Relaxed point defects in GaInO3 (Pna21)

Each is one defect in a periodic cell, named by the atoms that it adds and removes. Nearby atoms may have rearranged, and its site needn't be the most stable one. Unless it was free, the lattice is the bulk crystal's, which may come from another functional.

One O vacancy (Ga16In16O47, charge +2), loosely relaxed in r2SCAN:
79
Lattice="5.3675 9.0385 0 5.3675 -9.0385 0 5.3675 0 -9.8313" pbc="T T T"
In 6.135 0.392 -9.763
Ga 11.573 5.83 -9.692
Ga 9.181 -1.493 -9.638
O 8.095 -2.81 -8.816
O 10.928 7.418 -8.816
O 13.585 -2.807 -8.655
O 10.88 -1.672 -8.699
O 8.024 -0.065 -8.658
O 13.419 0.013 -8.613
O 10.745 -4.388 -8.511
O 10.672 4.554 -8.539
O 10.611 -7.376 -8.365
O 7.944 2.897 -8.405
O 13.295 3 -8.408
O 10.666 1.527 -8.327
Ga 8.864 -7.527 -7.831
Ga 8.889 1.402 -7.832
Ga 6.223 3.128 -7.807
Ga 11.567 3.073 -7.794
In 12.515 -1.324 -7.265
In 7.126 -1.369 -7.153
In 9.729 5.86 -7.003
In 9.922 -3.209 -6.933
O 9.021 -1.496 -6.329
O 6.256 -2.976 -6.218
O 8.841 -7.504 -5.967
O 6.324 0.168 -5.981
O 8.847 1.465 -5.952
O 8.821 7.464 -5.989
O 8.95 -4.659 -5.874
O 11.756 -2.803 -5.94
O 6.146 3.048 -5.937
O 11.543 2.977 -5.927
O 8.961 4.283 -5.947
O 11.77 -0.068 -5.692
Ga 9.77 -6.005 -4.889
In 7.174 -4.228 -4.859
In 9.785 -0.252 -4.881
In 4.594 -0.2 -4.924
Ga 7.112 1.486 -4.918
Ga 12.519 1.508 -4.91
Ga 9.82 3.004 -4.922
In 7.226 4.642 -4.852
Ga 7.167 7.575 -4.335
O 7.924 -6.145 -3.77
O 2.754 0.088 -3.767
O 10.606 1.649 -3.795
O 5.262 1.656 -3.797
O 7.939 2.84 -3.78
O 5.341 -4.552 -3.655
O 8.009 0.074 -3.654
O 10.828 -1.562 -3.551
O 5.356 4.445 -3.649
O 8.083 6.13 -3.555
O 8.178 -2.888 -3.492
O 5.454 -1.586 -3.498
Ga 4.439 -3.033 -2.929
Ga 9.944 -3.048 -2.918
Ga 7.186 -1.438 -2.908
In 6.292 -5.858 -2.194
In 3.583 1.249 -2.184
In 9.01 1.354 -2.19
In 6.266 3.19 -2.168
O 1.752 1.514 -1.286
O 7.191 1.616 -1.256
O 4.497 -6.096 -1.193
O 4.476 2.827 -1.188
O 7.138 -4.375 -0.981
O 4.564 -3.023 -1.03
O 7.249 -1.488 -1.017
O 4.43 -0.224 -0.975
O 9.84 -0.178 -1.03
O 7.118 4.742 -1.028
O 4.562 5.97 -1.021
Ga 6.297 -3.026 -0.07
Ga 9.016 -1.521 -0.07
In 3.53 -4.749 -0.004
In 6.229 0.339 -0.043
In 3.518 4.185 -0.004

One Ga vacancy (Ga15In16O48, charge -3), loosely relaxed in r2SCAN:
79
Lattice="5.3675 9.0385 0 5.3675 -9.0385 0 5.3675 0 -9.8313" pbc="T T T"
In 8.937 -4.736 -9.798
In 8.877 4.371 -9.821
O 8.267 -2.878 -8.686
O 10.844 -1.661 -8.681
O 10.727 -4.487 -8.572
O 8.03 -0.066 -8.603
O 10.733 4.562 -8.593
O 11.04 7.331 -8.632
O 13.372 -3.091 -8.543
O 13.259 0.112 -8.455
O 10.606 -7.446 -8.421
O 10.65 1.589 -8.419
O 7.97 2.904 -8.438
O 13.343 3.013 -8.356
Ga 8.901 1.406 -7.888
Ga 6.237 3.069 -7.879
Ga 11.575 3.09 -7.85
Ga 8.87 -7.559 -7.805
In 12.533 -1.367 -7.169
In 9.791 5.931 -7.22
In 9.841 -3.166 -7.105
In 7.146 -1.354 -7.099
O 6.259 -2.977 -6.174
O 8.978 -1.537 -6.169
O 8.972 7.495 -6.152
O 11.629 -2.908 -6.114
O 8.857 1.5 -5.99
O 6.173 3.027 -5.987
O 11.547 3.023 -5.966
O 8.864 -7.504 -5.918
O 8.982 -4.653 -5.888
O 11.687 0.13 -5.879
O 6.287 0.179 -5.937
O 9.014 4.4 -5.928
Ga 7.132 1.508 -4.954
Ga 9.803 3.037 -4.963
Ga 9.824 -6 -4.929
In 7.195 -4.242 -4.886
In 9.903 -0.254 -4.875
In 4.529 -0.245 -4.887
Ga 12.481 1.506 -4.941
In 7.231 4.799 -4.924
O 7.896 -6.17 -3.779
O 5.23 1.663 -3.793
O 10.604 1.682 -3.834
O 7.911 2.888 -3.838
O 5.387 -4.576 -3.664
O 8.034 0.078 -3.709
O 5.387 4.45 -3.702
O 10.885 -1.663 -3.582
O 2.706 0.065 -3.64
O 8.161 -2.886 -3.51
O 5.472 -1.604 -3.531
O 8.169 6.115 -3.477
Ga 4.545 -3.085 -2.896
Ga 9.894 -3.076 -2.908
Ga 7.211 -1.407 -2.877
Ga 7.203 7.607 -2.909
In 6.271 -5.895 -2.163
In 6.261 3.234 -2.157
In 3.573 1.34 -2.122
In 8.965 1.313 -2.141
O 4.397 -6.018 -1.316
O 9.906 -0.235 -1.32
O 7.104 1.594 -1.286
O 1.714 1.506 -1.219
O 4.414 2.966 -1.236
O 7.071 -1.468 -1.077
O 4.688 5.807 -1.116
O 7.1 -4.363 -1.044
O 4.593 -3.012 -1.027
O 1.918 -1.528 -1.044
O 4.445 -0.137 -0.967
O 7.178 4.676 -0.98
Ga 6.252 6.023 -0.071
Ga 6.422 -2.943 -0.022
Ga 3.635 -1.496 -0.002
In 0.662 0.127 -0.014
In 6.289 0.217 -0.003

One Ga vacancy (Ga15In16O48, charge -2, atomic moments summing to 0.8 μB), loosely relaxed in r2SCAN:
79
Lattice="5.3675 9.0385 0 5.3675 -9.0385 0 5.3675 0 -9.8313" pbc="T T T"
In 8.952 -4.747 -9.798
Ga 9.021 -1.511 -9.828
In 6.132 0.14 -9.776
In 8.885 4.356 -9.817
O 8.27 -2.885 -8.687
O 10.858 -1.666 -8.687
O 11.046 7.354 -8.651
O 10.726 -4.498 -8.554
O 8.065 -0.083 -8.587
O 10.739 4.571 -8.593
O 13.361 -3.096 -8.539
O 13.287 0.099 -8.501
O 7.954 2.867 -8.473
O 10.614 -7.474 -8.424
O 10.662 1.598 -8.421
O 13.349 3.005 -8.361
Ga 8.921 1.408 -7.886
Ga 6.235 3.059 -7.88
Ga 8.87 -7.566 -7.809
Ga 11.587 3.097 -7.848
In 12.536 -1.363 -7.18
In 9.792 5.928 -7.21
In 9.847 -3.178 -7.102
In 7.147 -1.374 -7.086
O 6.25 -2.986 -6.17
O 8.971 -1.561 -6.159
O 8.977 7.507 -6.183
O 11.595 -2.837 -6.038
O 8.86 1.498 -5.992
O 6.178 3.037 -5.989
O 11.545 3.025 -5.962
O 8.871 -7.503 -5.927
O 8.976 -4.657 -5.882
O 11.694 0.143 -5.89
O 6.292 0.178 -5.948
O 9 4.393 -5.942
Ga 7.128 1.51 -4.97
Ga 9.807 3.041 -4.98
Ga 9.825 -5.996 -4.934
In 7.191 -4.242 -4.886
In 9.908 -0.259 -4.916
In 4.534 -0.244 -4.909
Ga 12.495 1.509 -4.949
In 7.228 4.802 -4.942
O 7.883 -6.176 -3.772
O 5.241 1.679 -3.798
O 10.572 1.673 -3.824
O 7.919 2.883 -3.834
O 5.367 -4.585 -3.656
O 2.722 0.063 -3.664
O 8.038 0.077 -3.711
O 5.392 4.483 -3.699
O 8.154 -2.889 -3.502
O 5.461 -1.602 -3.539
O 8.147 6.126 -3.487
O 10.799 -1.499 -3.372
Ga 4.53 -3.079 -2.908
Ga 9.883 -3.071 -2.895
Ga 7.195 -1.406 -2.891
Ga 7.217 7.627 -2.912
In 8.926 1.414 -2.262
In 6.286 -5.89 -2.161
In 6.227 3.237 -2.151
In 3.569 1.322 -2.132
O 9.819 -0.261 -1.262
O 1.659 1.423 -1.3
O 7.119 1.601 -1.299
O 4.453 -6.106 -1.231
O 4.389 2.949 -1.241
O 7.086 -1.453 -1.083
O 4.695 5.796 -1.1
O 7.112 -4.369 -1.037
O 4.597 -3.029 -1.038
O 1.912 -1.515 -1.038
O 4.444 -0.147 -0.971
O 7.191 4.664 -0.988
Ga 6.271 6.005 -0.064
Ga 6.442 -2.94 -0.026
In 6.285 0.235 -0.014

One In vacancy (Ga16In15O48, charge -3), loosely relaxed in r2SCAN:
79
Lattice="5.3675 9.0385 0 5.3675 -9.0385 0 5.3675 0 -9.8313" pbc="T T T"
Ga 11.63 -3 -9.83
In 11.591 0.227 -9.775
In 8.847 4.314 -9.794
O 13.569 -2.839 -8.686
O 10.904 -1.628 -8.678
O 10.891 7.445 -8.721
O 10.672 -4.449 -8.587
O 8.252 -2.772 -8.646
O 13.404 -0.066 -8.558
O 8.013 -0.021 -8.577
O 10.681 4.568 -8.57
O 13.289 2.848 -8.523
O 10.668 -7.419 -8.433
O 10.595 1.623 -8.442
O 7.982 2.959 -8.371
Ga 8.925 -7.61 -7.86
Ga 6.222 3.135 -7.852
Ga 11.583 3.092 -7.866
Ga 8.888 1.423 -7.801
In 7.167 -1.369 -7.112
In 12.518 -1.379 -7.064
In 9.802 5.813 -7.06
In 9.851 -3.187 -7.015
O 11.787 -3.12 -6.27
O 6.319 -3.02 -6.208
O 9.03 7.5 -6.207
O 8.899 -4.79 -6.114
O 9.003 -1.561 -6.104
O 8.826 -7.588 -6.006
O 8.878 1.402 -5.951
O 6.201 2.946 -6.007
O 11.516 2.98 -6
O 6.323 0.076 -5.89
O 8.993 4.338 -5.856
O 11.658 0.054 -5.843
Ga 9.824 -6.022 -5.01
In 7.234 -4.314 -4.911
Ga 12.504 1.436 -4.899
Ga 7.109 1.461 -4.932
Ga 9.807 2.926 -4.935
In 4.52 -0.288 -4.85
In 7.221 4.688 -4.762
In 9.929 -0.358 -4.697
O 5.226 1.565 -3.951
O 5.309 4.433 -4.014
O 7.932 -6.163 -3.89
O 8.077 2.773 -3.888
O 10.734 1.618 -3.81
O 5.414 -4.617 -3.641
O 8.081 0.032 -3.588
O 2.734 0.078 -3.628
O 5.542 -1.654 -3.485
O 8.218 6.149 -3.512
O 8.19 -3.043 -3.442
O 10.842 -1.811 -3.402
Ga 4.566 -3.123 -2.907
Ga 7.292 -1.517 -2.899
Ga 7.208 7.616 -2.931
Ga 9.878 -3.595 -2.722
In 6.329 -5.963 -2.199
In 4.103 1.623 -2.111
In 8.523 1.573 -2.072
O 4.208 3.653 -1.735
O 6.609 1.558 -1.397
O 4.426 -6.061 -1.272
O 2.05 1.65 -1.209
O 4.551 -2.957 -1.03
O 7.267 -1.515 -1.018
O 1.864 -1.405 -1.04
O 4.419 -0.107 -0.966
O 9.695 0.052 -0.955
O 7.111 4.795 -0.982
O 4.537 6.151 -0.965
O 7.008 -4.382 -0.936
In 0.864 0.354 -0.1
Ga 6.26 6.07 -0.054
In 3.465 -4.711 -0.017
Ga 3.565 -1.44 -0.032
Ga 9.008 -1.431 -0.016

One In vacancy (Ga16In15O48, charge -2, atomic moments summing to 0.8 μB), loosely relaxed in r2SCAN:
79
Lattice="5.3675 9.0385 0 5.3675 -9.0385 0 5.3675 0 -9.8313" pbc="T T T"
In 8.873 -4.728 -9.816
In 11.6 0.278 -9.793
In 8.856 4.311 -9.795
Ga 11.639 6.073 -9.83
O 8.203 -2.82 -8.706
O 13.567 -2.825 -8.694
O 10.864 -1.609 -8.71
O 10.886 7.463 -8.705
O 10.693 -4.44 -8.578
O 13.397 -0.052 -8.562
O 8.04 -0.046 -8.594
O 10.723 4.592 -8.588
O 13.298 2.877 -8.501
O 10.66 -7.412 -8.43
O 10.61 1.644 -8.445
O 7.987 2.947 -8.383
Ga 8.922 -7.601 -7.846
Ga 8.9 1.415 -7.813
Ga 6.233 3.128 -7.847
Ga 11.591 3.106 -7.843
In 7.161 -1.364 -7.107
In 12.511 -1.369 -7.073
In 9.797 5.825 -7.058
In 9.847 -3.212 -7.003
O 11.78 -3.106 -6.272
O 6.321 -3.027 -6.222
O 9.003 7.485 -6.174
O 8.897 -4.805 -6.088
O 8.994 -1.58 -6.125
O 8.824 -7.589 -5.99
O 8.878 1.387 -5.962
O 6.201 2.944 -6
O 11.52 2.975 -5.982
O 6.318 0.085 -5.899
O 8.989 4.332 -5.881
O 11.645 0.059 -5.847
Ga 9.841 -6.03 -4.992
Ga 9.796 2.922 -4.95
In 7.228 -4.313 -4.907
In 4.523 -0.284 -4.854
Ga 12.487 1.434 -4.903
Ga 7.11 1.461 -4.933
In 7.22 4.687 -4.778
In 9.918 -0.373 -4.721
O 5.317 4.425 -3.997
O 7.919 -6.189 -3.856
O 5.223 1.55 -3.913
O 8.084 2.768 -3.899
O 10.691 1.611 -3.79
O 5.407 -4.613 -3.655
O 8.066 0.022 -3.592
O 2.714 0.072 -3.615
O 5.532 -1.658 -3.491
O 8.188 6.115 -3.471
O 8.186 -3.052 -3.436
O 10.821 -1.814 -3.404
Ga 4.556 -3.124 -2.918
Ga 7.281 -1.531 -2.906
Ga 7.186 7.604 -2.934
Ga 9.88 -3.588 -2.724
In 6.318 -5.918 -2.191
In 3.893 1.612 -2.187
In 8.679 1.541 -2.143
O 4.225 3.614 -1.716
O 4.443 -6.033 -1.261
O 6.807 1.718 -1.292
O 1.97 1.637 -1.206
O 4.537 -2.965 -1.035
O 1.883 -1.464 -1.037
O 7.256 -1.473 -1.025
O 4.444 -0.054 -0.999
O 9.721 0.024 -0.969
O 7.099 4.748 -1.027
O 4.566 6.138 -0.953
O 7.025 -4.35 -0.944
In 0.857 0.326 -0.066
Ga 6.263 -2.984 0
Ga 3.607 -1.427 -0.038
Ga 9.002 -1.433 -0.027

One interstitial O atom (Ga16In16O49, charge -2), loosely relaxed in r2SCAN:
81
Lattice="5.3675 9.0385 0 5.3675 -9.0385 0 5.3675 0 -9.8313" pbc="T T T"
In 8.949 -4.742 -9.818
Ga 9.011 -1.472 -9.802
Ga 14.427 -1.443 -9.821
In 11.569 0.301 -9.797
In 6.313 0.422 -9.728
In 8.896 4.207 -9.72
O 7.527 2.224 -9.211
O 8.252 -2.911 -8.694
O 13.531 -2.729 -8.742
O 10.874 -1.606 -8.724
O 10.909 7.453 -8.73
O 10.809 -4.42 -8.595
O 13.37 0.031 -8.57
O 10.83 4.662 -8.631
O 8.156 -0.161 -8.501
O 10.596 1.701 -8.452
O 13.331 2.981 -8.399
O 10.631 -7.372 -8.288
Ga 8.808 1.612 -7.939
Ga 6.462 3.175 -7.901
Ga 8.905 -7.55 -7.83
Ga 11.593 3.148 -7.844
O 8.411 3.791 -7.682
In 9.825 -3.201 -7.098
In 7.089 -1.387 -7.104
In 12.512 -1.323 -7.126
In 9.674 5.659 -7.067
O 8.999 7.444 -6.263
O 6.226 -3.026 -6.217
O 11.665 -2.943 -6.173
O 8.925 -1.631 -6.116
O 8.827 -7.544 -5.954
O 8.79 1.543 -6.005
O 11.492 3.042 -5.964
O 6.188 3.058 -5.959
O 8.959 -4.674 -5.899
O 6.301 0.135 -5.89
O 11.638 0.168 -5.941
O 9.144 4.624 -5.337
Ga 9.803 -6.036 -4.987
In 4.516 -0.317 -4.95
Ga 7.083 1.53 -4.95
In 7.184 -4.237 -4.868
In 9.849 -0.249 -4.943
Ga 12.479 1.492 -4.941
Ga 9.77 2.977 -4.937
In 7.171 4.828 -4.825
O 10.535 1.624 -3.853
O 7.923 -6.181 -3.821
O 2.745 0.029 -3.773
O 5.23 1.67 -3.814
O 8.056 0.067 -3.663
O 7.874 2.84 -3.749
O 5.369 4.498 -3.649
O 5.537 -4.568 -3.499
O 8.164 -2.893 -3.481
O 5.463 -1.622 -3.521
O 10.823 -1.532 -3.461
O 8.096 6.19 -3.393
Ga 4.497 -3.123 -2.952
Ga 9.896 -3.046 -2.888
Ga 7.189 -1.413 -2.918
Ga 7.182 7.735 -2.832
In 3.605 1.339 -2.233
In 8.995 1.333 -2.171
In 6.283 3.202 -2.162
In 6.376 -5.891 -2.083
O 6.951 -7.841 -1.736
O 7.135 1.572 -1.259
O 4.398 2.997 -1.308
O 4.497 -6.095 -1.221
O 7.266 -1.437 -1.053
O 7.197 -4.336 -0.98
O 4.609 -3.004 -1.039
O 1.923 -1.487 -0.976
O 4.442 -0.127 -1.012
O 7.161 4.69 -1.006
O 4.592 6.036 -1.024
O 9.857 -0.083 -0.92
Ga 6.348 -2.968 -0.042
Ga 6.317 6.05 -0.023

One interstitial O atom (Ga16In16O49, charge -1, atomic moments summing to 0.9 μB), loosely relaxed in r2SCAN:
81
Lattice="5.3675 9.0385 0 5.3675 -9.0385 0 5.3675 0 -9.8313" pbc="T T T"
In 8.917 -4.759 -9.803
Ga 8.998 -1.485 -9.824
In 11.573 0.298 -9.798
In 8.899 4.25 -9.752
In 6.28 0.368 -9.746
O 7.579 2.334 -9.227
O 8.236 -2.887 -8.698
O 13.56 -2.79 -8.719
O 10.883 -1.624 -8.71
O 10.901 7.398 -8.692
O 10.779 -4.439 -8.595
O 13.379 -0.005 -8.577
O 10.776 4.625 -8.608
O 8.101 -0.118 -8.526
O 10.599 1.675 -8.438
O 13.324 2.952 -8.393
O 10.636 -7.428 -8.305
Ga 8.824 1.569 -7.911
Ga 6.35 3.124 -7.886
Ga 8.897 -7.583 -7.815
Ga 11.584 3.128 -7.828
O 8.316 3.594 -7.669
In 9.834 -3.196 -7.091
In 7.143 -1.353 -7.077
In 12.509 -1.317 -7.098
In 9.808 5.863 -7.122
O 6.291 -2.986 -6.187
O 11.678 -2.951 -6.18
O 9.008 7.532 -6.245
O 8.965 -1.613 -6.11
O 8.827 1.522 -5.985
O 6.179 3.046 -5.954
O 11.524 3.042 -5.951
O 8.84 -7.527 -5.939
O 8.97 -4.672 -5.902
O 6.32 0.15 -5.878
O 11.653 0.187 -5.933
O 9.088 4.557 -5.653
Ga 9.812 -6.021 -4.963
In 7.199 -4.248 -4.869
In 4.536 -0.264 -4.908
In 9.877 -0.236 -4.92
Ga 7.124 1.533 -4.947
Ga 12.486 1.506 -4.923
Ga 9.802 3.013 -4.932
In 7.194 4.814 -4.855
O 7.909 -6.159 -3.794
O 10.554 1.647 -3.837
O 5.231 1.676 -3.79
O 7.908 2.879 -3.782
O 2.744 0.049 -3.735
O 8.072 0.079 -3.653
O 5.378 4.485 -3.662
O 5.425 -4.586 -3.585
O 8.146 -2.907 -3.465
O 5.467 -1.597 -3.486
O 10.827 -1.557 -3.467
O 8.121 6.179 -3.44
Ga 4.506 -3.091 -2.924
Ga 9.89 -3.065 -2.904
Ga 7.204 -1.403 -2.915
Ga 7.189 7.71 -2.864
In 9.017 1.337 -2.163
In 3.589 1.351 -2.198
In 6.282 3.188 -2.171
In 6.346 -5.862 -2.114
O 6.941 -7.791 -1.668
O 7.145 1.566 -1.267
O 4.402 3.006 -1.303
O 4.494 -6.083 -1.208
O 7.172 -4.321 -0.996
O 4.592 -3.004 -1.036
O 1.907 -1.486 -0.994
O 7.263 -1.451 -1.037
O 4.434 -0.126 -0.989
O 7.143 4.688 -1.003
O 4.58 6.036 -1.028
O 9.848 -0.113 -0.926
Ga 6.321 -2.98 -0.027
Ga 9.01 -1.461 -0.01
Ga 6.314 6.052 -0.034

One interstitial Ga atom (Ga17In16O48, charge +3), loosely relaxed in r2SCAN:
81
Lattice="5.3675 9.0385 0 5.3675 -9.0385 0 5.3675 0 -9.8313" pbc="T T T"
In 11.585 0.245 -9.801
Ga 11.532 -6.136 -9.593
O 13.528 -2.968 -8.738
O 8.208 -2.924 -8.738
O 10.881 -1.72 -8.672
O 10.841 7.314 -8.713
O 10.706 -7.497 -8.572
O 10.903 -4.566 -8.557
O 8.037 -0.104 -8.592
O 13.446 -0.107 -8.6
O 10.741 4.561 -8.588
O 7.855 2.963 -8.454
O 10.597 1.589 -8.427
O 13.35 2.905 -8.421
Ga 8.998 -7.616 -7.901
Ga 8.851 1.408 -7.871
Ga 11.595 3.049 -7.873
In 9.796 -3.218 -7.15
Ga 6.989 4.081 -7.186
In 12.486 -1.371 -7.1
In 7.149 -1.317 -7.051
In 9.831 5.877 -7.105
O 11.817 -3.294 -6.356
O 6.263 -2.929 -6.163
O 8.999 -1.626 -6.15
O 8.742 4.302 -6.084
O 8.912 7.423 -6.12
O 8.887 -7.568 -6.007
O 8.827 1.491 -5.99
O 11.495 3.023 -5.989
O 9.012 -4.697 -5.936
O 11.642 0.115 -5.93
O 6.281 0.162 -5.904
O 6.252 3.044 -5.819
Ga 12.524 1.485 -5.057
Ga 9.852 -6.045 -4.983
In 7.238 -4.242 -4.979
Ga 9.738 3.004 -5.038
In 4.514 -0.274 -4.905
In 9.87 -0.26 -4.899
Ga 7.113 1.497 -4.925
In 7.211 4.817 -4.559
O 7.905 -6.195 -3.868
O 5.29 -4.548 -3.797
O 5.218 1.642 -3.774
O 10.566 1.679 -3.806
O 8.078 0.066 -3.667
O 7.989 2.861 -3.734
O 10.859 -1.7 -3.601
O 2.639 0.105 -3.647
O 5.335 4.428 -3.612
O 5.463 -1.546 -3.459
O 8.075 -2.994 -3.423
O 8.202 6.199 -3.435
Ga 4.573 -3.053 -2.909
Ga 9.843 -3.104 -2.929
Ga 7.212 -1.412 -2.931
Ga 7.169 7.645 -2.918
In 6.288 -5.901 -2.505
In 9.012 1.356 -2.159
In 6.224 3.062 -2.173
In 3.546 1.294 -2.147
O 7.203 1.558 -1.195
O 4.403 2.883 -1.238
O 4.644 -6.084 -1.096
O 9.812 -0.25 -1.108
O 1.659 1.667 -1.095
O 7.071 4.65 -1.077
O 4.594 -3.08 -1.024
O 7.229 -1.567 -1.035
O 1.888 -1.531 -1.044
O 4.438 -0.184 -0.979
O 4.541 6.001 -1.05
O 7.004 -4.645 -0.877
Ga 6.31 -3.038 -0.05
In 3.427 -4.772 -0.023
Ga 3.631 -1.531 -0.015
Ga 8.948 -1.51 -0.038
In 0.817 0.045 0
In 3.618 4.294 -0.044
Ga 6.279 5.968 -0.037

One interstitial Ga atom (Ga17In16O48, charge +1), loosely relaxed in r2SCAN:
81
Lattice="5.3675 9.0385 0 5.3675 -9.0385 0 5.3675 0 -9.8313" pbc="T T T"
In 8.917 -4.755 -9.821
In 6.238 0.269 -9.789
In 11.599 0.301 -9.812
O 10.785 7.373 -9.036
O 8.36 -2.944 -8.754
O 13.545 -2.878 -8.801
O 10.906 -1.619 -8.696
O 10.788 -4.439 -8.592
O 8.153 0.043 -8.591
O 13.444 -0.01 -8.625
O 10.795 4.716 -8.465
O 10.718 -7.438 -8.363
O 10.744 1.684 -8.394
O 13.381 2.986 -8.357
O 8.004 3.086 -8.408
Ga 8.99 1.61 -7.953
Ga 8.952 -7.579 -7.855
Ga 6.255 3.137 -7.806
Ga 11.644 3.177 -7.787
In 6.629 -2.482 -7.46
In 9.92 -3.162 -7.084
In 12.43 -1.203 -7.108
In 9.287 5.633 -7.009
Ga 7.794 -0.478 -6.713
O 8.979 7.562 -6.369
O 11.872 -3.035 -6.305
O 9.232 -1.49 -6.082
O 8.685 1.228 -6.113
O 8.902 -7.519 -5.967
O 8.958 -4.591 -5.889
O 11.685 0.242 -5.879
O 11.55 3.02 -5.903
O 6.13 3.058 -5.928
O 8.776 4.04 -5.884
O 5.692 -3.258 -5.819
O 6.319 0.21 -5.779
Ga 7.205 -7.483 -4.965
Ga 9.777 -6.003 -4.953
In 4.525 -0.34 -4.954
In 7.185 -4.261 -4.829
Ga 7.064 1.597 -4.833
Ga 9.9 3.141 -4.77
In 7.134 4.766 -4.792
In 10.002 -0.164 -4.728
O 7.949 -6.143 -3.784
O 5.242 1.707 -3.758
O 10.585 1.687 -3.756
O 2.741 0.088 -3.718
O 7.918 2.88 -3.708
O 5.326 4.455 -3.678
O 8.094 -2.832 -3.562
O 8.089 0.111 -3.633
O 8.227 6.147 -3.57
O 5.352 -4.631 -3.549
O 10.928 -1.653 -3.525
O 5.453 -1.539 -3.45
Ga 9.825 -3.068 -3.058
Ga 7.293 7.636 -2.973
Ga 4.568 -3.066 -2.9
Ga 7.192 -1.344 -2.903
In 3.656 1.323 -2.198
In 6.248 3.172 -2.167
In 6.325 -5.884 -2.091
In 8.959 1.388 -2.125
O 1.825 1.518 -1.253
O 4.503 -6.103 -1.154
O 7.143 1.615 -1.21
O 4.465 2.919 -1.178
O 4.5 5.978 -1.206
O 7.152 -4.301 -1.08
O 1.978 -1.473 -1.101
O 9.866 -0.147 -1.086
O 7.149 4.706 -1.083
O 4.62 -3.006 -1.037
O 7.266 -1.449 -1.032
O 4.486 -0.152 -0.999
Ga 6.22 6.119 -0.435
In 3.551 4.336 -0.069
Ga 6.338 -3.01 -0.016
Ga 3.688 -1.492 -0.016
Ga 8.986 -1.427 -0.046

One interstitial Ga atom (Ga17In16O48, charge +2, atomic moments summing to 0.8 μB), loosely relaxed in r2SCAN:
81
Lattice="5.3675 9.0385 0 5.3675 -9.0385 0 5.3675 0 -9.8313" pbc="T T T"
In 8.927 -4.78 -9.817
In 6.233 0.29 -9.804
In 11.619 0.305 -9.826
O 10.868 7.368 -9.015
O 13.573 -2.871 -8.784
O 8.405 -2.919 -8.733
O 10.907 -1.622 -8.693
O 10.79 -4.445 -8.592
O 8.118 0.029 -8.568
O 13.458 -0.012 -8.629
O 10.723 -7.444 -8.354
O 10.756 1.658 -8.391
O 13.387 2.984 -8.35
O 8.011 3.084 -8.409
O 10.815 4.701 -8.409
Ga 9.002 1.616 -7.98
Ga 8.958 -7.582 -7.843
Ga 6.262 3.129 -7.808
Ga 11.65 3.144 -7.767
In 6.731 -2.587 -7.549
In 9.938 -3.168 -7.073
In 12.449 -1.207 -7.118
In 9.374 5.674 -6.994
Ga 7.764 -0.382 -6.726
O 11.826 -2.987 -6.256
O 8.979 7.565 -6.348
O 9.034 -1.557 -6.083
O 8.688 1.242 -6.122
O 8.871 -7.527 -5.96
O 8.949 -4.593 -5.895
O 11.645 0.209 -5.883
O 11.534 3.022 -5.886
O 6.131 3.052 -5.929
O 8.817 4.104 -5.873
O 5.837 -3.111 -5.835
O 6.291 0.196 -5.818
Ga 9.764 -6.01 -4.965
Ga 7.162 -7.509 -4.945
In 4.51 -0.336 -4.935
In 7.19 -4.282 -4.8
In 9.953 -0.212 -4.767
Ga 7.019 1.581 -4.802
Ga 9.864 3.107 -4.764
In 7.139 4.763 -4.811
O 7.945 -6.153 -3.775
O 5.246 1.684 -3.781
O 10.575 1.653 -3.767
O 2.723 0.109 -3.717
O 8.062 0.099 -3.65
O 7.925 2.874 -3.726
O 5.333 4.442 -3.671
O 5.343 -4.624 -3.57
O 8.208 6.148 -3.572
O 8.089 -2.848 -3.537
O 10.899 -1.654 -3.535
O 5.431 -1.537 -3.433
Ga 9.821 -3.085 -3.055
Ga 7.275 7.648 -3.012
Ga 4.546 -3.071 -2.899
Ga 7.177 -1.363 -2.9
In 3.653 1.349 -2.196
In 6.269 3.189 -2.152
In 6.326 -5.867 -2.093
In 8.977 1.361 -2.142
O 4.506 -6.118 -1.168
O 1.837 1.551 -1.232
O 7.166 1.62 -1.223
O 4.484 2.931 -1.169
O 4.498 5.993 -1.197
O 7.157 -4.29 -1.072
O 1.996 -1.449 -1.135
O 9.87 -0.173 -1.075
O 4.604 -3.014 -1.032
O 7.257 -1.448 -1.028
O 4.483 -0.119 -0.983
O 7.157 4.72 -1.049
Ga 6.227 6.172 -0.51
Ga 3.709 -1.495 -0.055
In 3.556 4.341 -0.06
Ga 6.334 -3.012 -0.009
Ga 8.973 -1.428 -0.039
